Relaxed structures from a DFT study of these cases:
- an O vacancy with added H near the interface of amorphous HfO2 on amorphous InGa3Zn2O8
- an O vacancy near the interface of amorphous HfO2 on amorphous InGa3Zn2O8

They can include metastable forms and reference structures, such as a clean host or a free molecule. Learned potentials proposed many of the starting structures, and made any amorphous part.

A periodic cell (Ga30HHf40In10O159Zn20, charge +3), relaxed in r2SCAN:
260
Lattice="11 0 0 0 11 0 0 0 25.96" pbc="T T T"
O 6.391 8.377 0.082
Ga 0.922 4.89 0.18
H 5.455 0.037 0.26
O 0.599 1.323 0.369
Ga 1.78 9.386 0.571
O 0.678 7.955 0.713
O 3.677 9.305 0.672
O 4.34 6.2 0.804
O 10.308 5.856 0.99
Zn 4.824 2.478 1.134
In 9.825 2.559 1.165
O 7.711 10.04 1.415
Zn 7.36 0.967 1.701
O 1.847 5.402 1.748
Zn 7.089 7.94 1.843
O 7.147 5.782 1.858
In 9.762 9.881 1.857
O 3.216 1.874 2.031
O 0.987 10.352 1.953
Ga 1.377 1.247 2.118
O 6.392 2.545 2.249
Ga 0.657 6.793 2.248
O 9.039 7.808 2.31
O 0.625 2.989 2.387
Ga 4.391 9.587 2.378
O 9.343 0.985 2.502
Ga 8.97 5.745 2.519
Zn 2.552 3.7 2.712
O 9.11 3.848 2.699
In 3.55 6.514 2.694
O 5.625 10.99 2.752
Zn 6.119 4.395 2.896
O 1.956 7.969 2.925
O 5.187 7.998 2.989
O 4.217 4.602 3.423
O 10.701 5.943 3.604
O 3.292 10.258 3.637
Zn 4.115 1.068 3.712
Ga 0.021 4.087 3.83
Ga 1.493 9.659 3.779
Zn 8.146 2.774 4.042
O 10.353 9.661 3.95
O 1.179 0.778 4.075
Ga 6.751 10.704 4.205
O 8.254 6.13 4.312
In 9.217 7.954 4.519
In 10.122 0.722 4.643
O 1.743 3.956 4.593
O 7.229 8.975 4.568
O 6.66 3.737 4.821
Ga 5.684 7.963 4.78
O 3.157 6.502 4.893
O 8 0.89 4.97
O 10.067 2.99 5.046
O 3.761 2.22 5.159
Ga 3.31 4.686 5.243
O 1.538 9.089 5.548
O 5.646 0.162 5.626
Ga 7.309 5.267 5.582
O 5.898 6.423 5.671
In 1.981 1.453 5.954
Zn 5.267 2.949 6.1
Ga 2.674 7.78 6.065
O 4.498 8.553 6.202
O 9.722 7.98 6.509
O 10.936 0.388 6.601
Ga 7.124 0.609 6.845
Ga 10.512 3.497 6.811
Zn 0.083 9.324 6.798
O 4.182 4.46 6.861
Ga 4.61 10.271 6.896
O 1.198 2.858 7.245
O 10.611 5.274 7.16
O 2.993 0.031 7.264
O 8.014 5.137 7.259
O 6.433 2.217 7.436
Zn 5.612 7.128 7.41
Ga 9.174 6.612 7.625
O 2.036 7.401 7.731
O 8.47 10.667 7.723
O 9.334 2.452 7.754
O 6.004 10.456 8.094
Ga 9.943 0.723 8.214
O 7.406 7.573 8.174
Zn 0.933 5.862 8.343
In 7.753 3.531 8.664
O 0.448 9.799 8.684
Ga 4.206 4.621 8.798
Ga 7.529 9.339 8.791
Ga 2.24 10.354 8.844
O 4.547 6.616 8.891
Zn 1.74 2.653 9.015
Zn 5.435 1.599 9.092
O 3.779 2.819 9.128
O 10.23 6.873 9.235
Ga 2.871 7.385 9.441
O 3.558 9.185 9.422
O 6.04 4.577 9.506
O 2.388 5.429 9.604
O 1.943 0.777 9.921
Ga 10.756 8.69 10.038
O 9.893 0.957 10.07
O 7.142 2.01 10.052
O 8.959 9.284 10.109
In 6.343 6.597 10.155
O 6.407 8.88 10.345
O 8.85 4.151 10.472
O 4.799 0.609 10.583
O 1.415 7.866 10.6
Ga 9.55 5.862 10.707
Ga 4.823 9.814 10.723
O 1.131 3.118 10.753
Ga 8.275 0.903 11.004
Zn 0.503 0.439 11.133
In 3.341 1.956 11.174
O 8.13 6.863 11.159
Ga 1.857 4.768 11.429
Zn 7.227 3.464 11.546
O 3.572 3.997 11.646
O 10.988 5.311 11.682
Ga 7.926 8.807 11.653
O 5.1 6.674 11.827
O 0.098 9.594 11.842
In 10.267 3.116 12.009
O 7.635 10.661 12.191
O 4.494 9.312 12.408
O 8.336 2.077 12.487
Ga 4.735 5.057 12.506
Ga 1.158 8.035 12.495
O 0.009 1.282 12.819
O 2.122 6.318 12.819
O 2.86 0.937 12.911
O 6.235 4.116 12.969
Zn 5.704 8.001 13.204
O 1.315 3.724 13.313
O 10.593 7.4 13.378
O 7.594 8.238 13.351
Zn 10.376 10.405 13.454
Zn 3.459 10.207 13.653
O 9.719 4.177 13.801
Hf 0.248 5.514 13.858
Hf 7.413 0.805 14.082
Hf 1.595 1.946 14.087
O 2.105 8.623 14.062
O 4.29 5.245 14.345
Zn 8.93 7.473 14.515
O 5.735 2.023 14.708
Hf 3.168 6.917 14.702
O 8.922 10.68 14.722
Hf 5.716 4.014 15.033
O 4.909 7.942 14.965
O 0.513 10.78 15.045
O 8.476 2.14 15.332
O 6.112 10.617 15.269
O 1.653 5.66 15.364
O 3.063 2.466 15.487
O 3.288 10.594 15.533
O 7.302 5.073 15.583
O 10.058 5.965 15.593
O 0.44 2.174 15.757
Hf 9.106 4.108 15.786
Hf 9.944 0.857 16.097
Hf 4.598 0.993 16.107
O 7.939 7.896 16.138
Hf 1.551 9.464 16.14
Hf 6.157 8.866 16.407
O 2.68 7.675 16.591
O 10.973 8.123 16.695
O 5.4 3.962 17.033
O 10.938 4.123 17.037
Hf 1.827 3.013 17.135
Hf 0.664 6.219 17.06
O 5.456 7.194 17.542
O 10.088 10.4 17.511
O 5.944 1.222 17.627
O 8.421 4.283 17.714
Hf 9.117 8.507 17.721
Hf 6.827 5.638 17.782
O 9.506 1.842 17.892
O 3.485 1.886 17.887
O 4.925 9.727 17.925
O 7.469 9.702 17.9
O 2.125 10.114 17.888
O 2.166 4.844 18.02
Hf 3.666 8.094 18.398
O 1.033 1.844 18.585
O 8.213 6.861 18.678
Hf 5.261 2.855 18.787
Hf 10.034 3.659 18.875
O 10.725 5.776 18.892
O 1.632 7.52 18.966
Hf 6.363 10.925 19.194
Hf 10.014 0.429 19.264
Hf 2.623 0.528 19.298
O 6.052 4.793 19.429
O 10.104 8.451 19.54
O 3.833 6.508 19.689
O 6.864 2.109 19.85
Hf 1.754 5.64 19.908
O 4.586 0.933 20.01
O 3.218 9.409 20.071
O 8.302 10.812 20.128
O 0.741 10.811 20.158
O 0.685 3.939 20.341
O 8.821 4.535 20.265
O 4.162 3.447 20.422
Hf 9.439 6.521 20.413
O 9.795 2.102 20.498
Hf 0.946 8.792 20.465
O 6.096 9.74 20.95
Hf 4.739 5.332 21.125
O 2.325 1.621 21.157
Hf 7.624 3.267 21.279
O 0.385 6.817 21.251
O 8.03 7.699 21.34
Hf 0.521 2.334 21.52
O 2.645 5.62 21.739
Hf 4.348 8.976 21.78
Hf 8.061 9.637 21.804
Hf 4.193 1.997 21.941
O 10.212 9.544 21.902
O 6.616 4.872 22.032
O 5.311 7.152 22.017
O 2.214 8.493 22.154
O 9.129 5.737 22.471
O 4.12 10.922 22.487
O 6.189 2.061 22.628
O 4.201 3.95 22.878
Hf 7.237 6.672 22.948
O 8.627 2.907 23.029
Hf 1.593 6.802 23.038
O 0.415 3.511 23.143
O 0.376 0.964 23.233
O 8.606 10.744 23.526
O 7.176 8.706 23.559
Hf 10.617 10.166 23.712
Hf 9.646 4.467 23.921
O 0.179 8.185 23.907
O 4.227 8.879 23.897
O 3.1 1.68 24.031
Hf 7.105 2.392 24.436
O 3.103 6.429 24.37
Hf 3.623 10.734 24.376
O 0.324 5.812 24.539
O 5.789 5.988 24.539
Hf 1.221 2.217 24.645
Hf 4.075 4.602 24.668
O 8.48 6.458 24.771
O 1.712 10.241 24.895
Hf 7.562 9.954 25.207
O 5.538 0.106 25.258
O 8.11 3.916 25.268
O 5.417 3.2 25.438
Hf 10.164 7.357 25.414
Hf 4.699 7.545 25.356
O 2.349 3.845 25.456
O 10.698 3.535 25.559
O 9.569 9.405 25.576
O 7.947 1.105 25.718
Zn 7.127 5.46 25.936

A periodic cell (Ga30HHf40In10O159Zn20, net moment 1 μB), relaxed in r2SCAN:
260
Lattice="11 0 0 0 11 0 0 0 25.96" pbc="T T T"
O 6.265 8.387 0.034
Ga 0.879 4.848 0.169
O 0.603 1.327 0.386
Ga 1.838 9.34 0.606
O 4.533 5.738 0.705
O 0.457 8.136 0.834
O 10.3 5.854 0.921
O 3.454 8.416 0.906
H 4.479 10.756 0.856
Zn 4.83 2.169 1.042
In 9.761 2.428 1.092
O 7.717 9.949 1.328
O 1.844 5.521 1.64
Zn 7.328 0.846 1.743
O 7.21 5.851 1.704
Zn 7.098 7.956 1.811
In 9.81 9.789 1.846
O 1.071 10.372 1.965
Ga 1.414 1.272 2.131
O 3.226 1.945 2.083
O 6.339 2.641 2.15
Ga 4.561 9.719 2.137
Zn 5.803 4.601 2.22
Ga 0.526 6.784 2.249
O 9.037 7.769 2.345
O 0.674 3.036 2.378
O 9.366 0.853 2.477
Ga 8.927 5.623 2.535
In 3.486 6.729 2.461
O 8.982 3.732 2.563
Zn 2.636 3.799 2.698
O 5.258 8.044 2.865
O 5.806 0.061 2.993
O 1.743 7.864 3.11
O 4.239 4.854 3.36
O 10.623 5.808 3.547
O 3.377 10.141 3.481
Zn 4.094 0.973 3.718
Zn 7.694 2.822 3.688
Ga 1.528 9.651 3.753
Ga 0.167 4.066 3.878
O 10.342 9.628 3.984
O 1.22 0.765 4.066
O 8.196 6.043 4.286
In 10.126 0.774 4.532
In 9.084 7.942 4.514
Ga 6.783 10.652 4.486
O 1.907 4.254 4.552
Ga 5.471 7.879 4.732
O 7.123 8.88 4.681
O 8.047 0.993 4.938
O 3.475 6.868 4.866
O 10.234 2.968 5.024
O 6.61 3.577 5.042
O 3.712 2.013 5.217
Ga 3.469 5.02 5.178
Ga 7.236 5.184 5.555
O 1.641 9.287 5.597
O 5.906 6.422 5.719
O 5.889 0.235 5.983
In 1.946 1.284 6.025
Ga 2.775 7.99 6.135
Zn 5.105 2.9 6.152
O 4.588 8.676 6.342
O 9.752 7.909 6.474
O 10.856 0.334 6.566
Zn 0.043 9.318 6.702
Ga 7.481 1.103 6.785
Ga 10.454 3.403 6.802
O 4.096 4.51 6.848
Ga 4.759 10.365 7.12
O 1.091 2.703 7.301
O 7.94 5.187 7.279
O 10.538 5.158 7.28
O 3.056 0.028 7.391
Zn 5.673 7.21 7.425
O 6.33 2.328 7.566
O 9.112 2.308 7.577
Ga 9.132 6.613 7.63
O 2.046 7.42 7.721
O 8.341 10.745 7.785
Ga 9.955 0.62 8.226
O 7.416 7.639 8.242
Zn 0.94 5.866 8.277
O 5.797 10.405 8.623
In 7.71 3.602 8.678
O 0.398 9.83 8.671
Ga 4.219 4.648 8.787
O 4.557 6.635 8.892
Ga 7.462 9.415 8.862
Ga 2.211 10.341 8.893
Zn 1.764 2.654 9.028
Zn 5.469 1.526 9.172
O 3.776 2.853 9.157
O 10.216 6.9 9.221
Ga 2.863 7.384 9.459
O 6.024 4.601 9.626
O 2.373 5.458 9.61
O 3.478 9.175 9.562
O 1.957 0.773 9.979
Ga 10.728 8.689 10.019
O 9.918 1.014 10.064
O 7.186 2.031 10.073
O 8.953 9.331 10.142
In 6.34 6.635 10.194
O 8.874 4.155 10.458
O 6.432 8.826 10.496
O 1.353 7.849 10.613
Ga 9.565 5.872 10.681
Ga 4.874 9.886 10.672
O 4.864 0.708 10.8
O 1.125 3.137 10.77
Ga 8.303 0.916 11.015
Zn 0.5 0.45 11.159
In 3.326 1.991 11.207
O 8.159 6.855 11.207
Ga 1.842 4.802 11.407
Zn 7.186 3.465 11.519
O 3.536 4.021 11.702
O 10.984 5.33 11.698
Ga 7.96 8.794 11.697
O 5.072 6.693 11.863
O 0.088 9.613 11.872
In 10.248 3.139 11.999
O 7.705 10.669 12.227
O 4.501 9.372 12.387
O 8.312 2.1 12.507
Ga 4.731 5.071 12.515
Ga 1.135 8.053 12.499
O 10.959 1.299 12.838
O 2.109 6.335 12.837
O 2.798 0.946 12.932
O 6.239 4.138 12.972
Zn 5.68 8.064 13.182
O 1.287 3.734 13.345
O 10.588 7.416 13.416
O 7.58 8.245 13.396
Zn 10.336 10.41 13.463
Zn 3.444 10.227 13.627
O 9.706 4.192 13.81
Hf 0.244 5.523 13.867
Hf 7.404 0.816 14.073
Hf 1.545 1.954 14.092
O 2.099 8.63 14.071
O 4.29 5.244 14.369
Zn 8.915 7.454 14.527
O 5.713 2.027 14.689
Hf 3.166 6.92 14.7
O 8.895 10.678 14.747
Hf 5.732 4.019 15.021
O 4.903 7.946 14.965
O 0.491 10.777 15.059
O 8.456 2.142 15.34
O 6.097 10.62 15.263
O 1.651 5.669 15.374
O 3.024 2.453 15.494
O 3.279 10.586 15.529
O 7.317 5.072 15.589
O 10.06 5.959 15.616
O 0.399 2.177 15.772
Hf 9.119 4.095 15.796
Hf 9.921 0.847 16.109
Hf 4.582 0.996 16.092
Hf 1.552 9.463 16.134
O 7.929 7.874 16.153
Hf 6.15 8.866 16.397
O 2.684 7.672 16.599
O 10.975 8.116 16.704
O 5.397 3.948 17.014
Hf 1.814 2.994 17.144
O 10.941 4.12 17.053
Hf 0.667 6.214 17.073
O 5.46 7.19 17.544
O 10.08 10.386 17.513
O 5.931 1.216 17.598
O 8.424 4.271 17.718
Hf 9.113 8.495 17.724
Hf 6.835 5.633 17.778
O 9.496 1.828 17.897
O 3.475 1.873 17.883
O 4.918 9.718 17.91
O 7.466 9.699 17.886
O 2.102 10.109 17.892
O 2.169 4.824 18.022
Hf 3.674 8.078 18.408
O 1.027 1.808 18.582
O 8.226 6.846 18.674
Hf 5.257 2.854 18.777
Hf 10.036 3.643 18.891
O 10.74 5.76 18.912
O 1.635 7.506 18.968
Hf 6.361 10.933 19.178
Hf 10.015 0.406 19.267
Hf 2.638 0.51 19.305
O 6.04 4.788 19.399
O 10.118 8.442 19.533
O 3.818 6.479 19.677
O 6.883 2.11 19.791
Hf 1.76 5.614 19.917
O 4.6 0.94 19.979
O 3.219 9.416 20.066
O 8.293 10.807 20.113
O 0.729 10.793 20.197
O 0.701 3.901 20.349
O 8.835 4.524 20.262
O 4.143 3.455 20.4
Hf 9.44 6.506 20.432
O 9.814 2.079 20.475
Hf 0.96 8.766 20.463
O 6.073 9.721 20.896
O 2.343 1.597 21.139
Hf 4.742 5.326 21.148
Hf 7.62 3.233 21.276
O 0.389 6.817 21.265
O 8.005 7.673 21.302
Hf 0.535 2.275 21.522
O 2.641 5.602 21.743
Hf 4.329 8.993 21.826
Hf 7.993 9.619 21.79
O 10.131 9.472 21.919
Hf 4.201 2.038 21.953
O 6.639 4.882 21.962
O 5.28 7.164 22.003
O 2.261 8.456 22.127
O 6.217 2.098 22.518
O 9.138 5.717 22.468
O 4.194 10.945 22.47
O 8.704 2.798 22.942
O 4.252 3.986 22.867
Hf 7.233 6.652 22.943
O 0.469 3.432 23.136
Hf 1.619 6.785 23.058
O 0.417 0.883 23.256
O 7.165 8.688 23.502
O 8.52 10.819 23.471
Hf 10.501 10.168 23.689
Hf 9.663 4.374 23.863
O 3.187 1.734 23.964
O 0.353 8.285 23.982
O 4.285 8.916 23.98
Hf 7.146 2.189 24.399
O 5.794 5.962 24.444
O 3.094 6.363 24.387
Hf 3.986 10.882 24.433
O 0.308 5.807 24.474
Hf 1.282 2.143 24.669
O 8.47 6.573 24.733
Hf 4.135 4.496 24.753
O 5.975 0.316 24.864
O 8.019 3.929 25.035
O 2.15 10.421 25.149
Hf 7.461 9.926 25.184
O 5.434 3.02 25.373
Hf 4.621 7.448 25.354
Hf 10.188 7.364 25.369
O 9.52 9.395 25.443
O 10.681 3.501 25.519
O 2.335 3.808 25.451
Zn 7.181 5.475 25.808
O 8.219 1.27 25.877

A periodic cell (Ga30HHf40In10O159Zn20, charge +3), relaxed in r2SCAN:
260
Lattice="11 0 0 0 11 0 0 0 25.96" pbc="T T T"
Zn 6.729 5.33 0.037
Ga 0.821 4.856 0.202
O 6.163 8.472 0.268
H 5.557 10.854 0.293
O 0.493 1.338 0.364
Ga 1.698 9.424 0.573
O 0.768 7.87 0.692
O 3.575 9.237 0.735
Zn 4.71 2.245 0.819
O 4.289 6.124 0.799
O 7.776 10.367 0.929
O 10.212 5.87 0.954
In 9.741 2.517 1.135
Zn 7.224 1.065 1.619
O 1.775 5.377 1.757
In 9.63 9.952 1.849
O 3.107 1.886 1.938
O 7.045 5.647 1.862
Zn 6.891 7.69 1.887
O 0.915 10.354 1.959
Ga 1.316 1.246 2.11
O 5.946 2.356 2.338
Ga 0.649 6.802 2.268
O 8.811 7.87 2.275
O 0.545 2.997 2.351
Ga 4.383 9.564 2.401
Ga 8.898 5.712 2.489
O 9.219 0.99 2.615
Zn 2.528 3.664 2.693
O 9.031 3.829 2.683
In 3.497 6.477 2.717
O 5.761 10.795 2.758
Zn 6.003 4.218 2.913
O 5.127 7.932 3.033
O 1.935 7.962 2.972
Zn 4.306 1.23 3.496
O 4.15 4.596 3.453
O 10.619 5.956 3.564
O 3.292 10.364 3.58
Ga 10.98 4.081 3.805
Ga 1.513 9.693 3.764
O 10.289 9.618 3.915
O 1.124 0.766 4.065
Zn 8.209 2.737 4.12
O 8.167 6.125 4.266
Ga 6.742 10.666 4.299
In 9.155 7.935 4.499
O 1.692 3.938 4.571
In 10.089 0.659 4.666
O 7.186 8.932 4.686
O 6.657 3.672 4.809
Ga 5.647 7.913 4.821
O 3.099 6.471 4.925
O 10.048 2.99 5.045
O 7.986 0.85 5.071
O 3.771 2.22 5.062
Ga 3.266 4.649 5.252
O 1.538 9.115 5.537
Ga 7.274 5.229 5.558
O 5.615 0.18 5.67
O 5.85 6.364 5.701
In 2.023 1.423 5.887
Zn 5.241 2.887 6.099
Ga 2.637 7.774 6.07
O 4.468 8.529 6.221
O 9.722 7.933 6.484
O 10.911 0.346 6.607
Ga 10.531 3.46 6.808
Zn 0.061 9.297 6.788
Ga 7.11 0.59 6.896
O 4.142 4.397 6.865
Ga 4.598 10.249 6.912
O 1.213 2.795 7.213
O 8.015 5.109 7.224
O 10.619 5.235 7.175
O 2.986 0.028 7.264
Zn 5.619 7.109 7.431
O 6.417 2.208 7.461
Ga 9.176 6.576 7.613
O 2.008 7.401 7.742
O 9.344 2.432 7.763
O 8.456 10.646 7.776
O 5.991 10.415 8.117
Ga 9.943 0.696 8.223
O 7.409 7.541 8.194
Zn 0.927 5.844 8.358
In 7.758 3.519 8.659
O 0.434 9.776 8.685
Ga 4.201 4.604 8.794
Ga 7.526 9.309 8.816
Ga 2.224 10.339 8.832
O 4.539 6.599 8.901
Zn 1.74 2.622 8.995
Zn 5.43 1.6 9.12
O 3.774 2.807 9.148
O 10.221 6.849 9.235
Ga 2.863 7.372 9.442
O 3.544 9.174 9.423
O 6.042 4.566 9.496
O 2.386 5.416 9.612
O 1.937 0.755 9.921
Ga 10.756 8.666 10.044
O 9.891 0.938 10.081
O 7.143 2.007 10.066
O 8.961 9.252 10.136
In 6.341 6.575 10.171
O 6.404 8.858 10.368
O 8.85 4.138 10.475
O 4.797 0.596 10.602
O 1.407 7.839 10.61
O 1.139 3.101 10.742
Ga 9.549 5.848 10.715
Ga 4.814 9.799 10.721
Ga 8.274 0.893 11.012
Zn 0.5 0.417 11.133
In 3.324 1.94 11.177
O 8.127 6.841 11.187
Ga 1.863 4.748 11.429
Zn 7.23 3.459 11.553
O 3.578 3.978 11.666
O 10.987 5.287 11.693
Ga 7.926 8.791 11.675
O 5.1 6.647 11.844
O 0.11 9.575 11.862
In 10.271 3.108 12.016
O 7.636 10.651 12.201
O 4.471 9.28 12.403
O 8.34 2.07 12.496
Ga 4.738 5.033 12.532
Ga 1.161 8.014 12.507
O 0.007 1.271 12.817
O 2.13 6.301 12.832
O 2.857 0.917 12.916
O 6.261 4.123 12.992
Zn 5.699 7.986 13.2
O 1.321 3.702 13.309
O 10.595 7.372 13.39
O 7.59 8.23 13.375
Zn 10.394 10.397 13.464
Zn 3.451 10.189 13.651
O 9.734 4.155 13.836
Hf 0.265 5.49 13.87
Hf 7.425 0.805 14.085
Hf 1.589 1.921 14.092
O 2.1 8.601 14.084
O 4.316 5.229 14.377
Zn 8.937 7.444 14.516
O 5.743 2.031 14.728
Hf 3.182 6.904 14.719
O 8.942 10.68 14.723
O 4.929 7.924 14.976
Hf 5.765 4.019 15.056
O 0.556 10.81 15.05
O 6.122 10.611 15.246
O 8.472 2.135 15.348
O 1.675 5.639 15.375
O 3.053 2.424 15.497
O 3.299 10.563 15.536
O 7.357 5.058 15.631
O 10.091 5.94 15.619
O 0.414 2.221 15.746
Hf 9.156 4.074 15.831
Hf 9.962 0.862 16.093
Hf 4.612 0.966 16.105
O 7.972 7.867 16.152
Hf 1.569 9.463 16.155
Hf 6.189 8.862 16.39
O 2.706 7.669 16.608
O 10.998 8.114 16.7
Hf 1.844 3.007 17.139
O 5.427 4.029 17.072
O 10.97 4.125 17.087
Hf 0.687 6.21 17.065
O 10.151 10.4 17.494
O 5.982 1.26 17.59
O 5.512 7.221 17.576
Hf 9.15 8.514 17.715
O 8.465 4.306 17.782
Hf 6.868 5.643 17.811
O 3.524 1.89 17.886
O 9.551 1.86 17.88
O 7.519 9.732 17.855
O 4.955 9.768 17.868
O 2.166 10.074 17.92
O 2.195 4.84 18.014
Hf 3.71 8.115 18.412
O 1.086 1.813 18.582
O 8.249 6.889 18.716
Hf 5.291 2.856 18.78
Hf 10.078 3.689 18.924
O 10.764 5.804 18.923
O 1.688 7.549 18.999
Hf 10.067 0.439 19.243
Hf 6.423 10.957 19.151
Hf 2.712 0.514 19.294
O 6.191 4.745 19.506
O 10.144 8.486 19.541
O 3.871 6.444 19.627
O 6.925 2.118 19.805
Hf 1.796 5.652 19.895
O 4.659 0.96 19.991
O 3.324 9.436 20.092
O 8.349 10.831 20.111
O 0.792 10.851 20.186
O 0.769 3.923 20.329
O 4.224 3.461 20.444
O 8.944 4.598 20.407
O 9.872 2.108 20.451
Hf 9.464 6.616 20.452
Hf 0.991 8.832 20.466
O 6.125 9.779 20.852
O 2.426 1.576 21.144
Hf 4.746 5.366 21.139
Hf 7.564 3.364 21.207
O 0.415 6.846 21.255
O 8.02 7.762 21.373
Hf 0.615 2.264 21.451
O 2.684 5.659 21.731
Hf 4.453 9.07 21.843
Hf 8.048 9.691 21.795
O 10.23 9.563 21.905
Hf 4.244 2.046 21.984
O 5.279 7.186 21.98
O 6.629 4.955 22.086
O 2.267 8.545 22.132
O 4.279 0.006 22.581
O 6.233 2.184 22.623
O 9.161 5.987 22.65
O 8.689 2.94 22.909
O 4.204 3.997 22.918
Hf 7.165 6.758 23.014
Hf 1.617 6.87 23.004
O 0.554 3.491 23.053
O 0.365 0.985 23.2
O 6.773 8.874 23.353
Hf 9.817 4.442 23.686
Hf 10.672 10.168 23.724
O 8.636 10.57 23.652
O 0.288 8.214 23.902
O 3.08 1.743 24.024
O 4.131 8.947 23.969
Hf 7.168 2.783 24.375
O 3.034 6.481 24.407
Hf 3.618 10.819 24.447
O 0.329 5.805 24.505
O 5.707 6.174 24.538
Hf 1.181 2.206 24.646
Hf 3.967 4.686 24.697
O 8.029 4.563 24.768
O 8.295 7.41 24.852
O 1.698 10.349 24.926
Hf 7.746 9.36 25.128
Hf 10.248 7.357 25.393
Hf 4.525 7.624 25.443
O 5.499 3.516 25.494
O 10.601 3.549 25.468
O 2.284 3.849 25.465
O 5.136 0.529 25.696
O 9.843 9.42 25.654
O 8.026 1.956 25.928
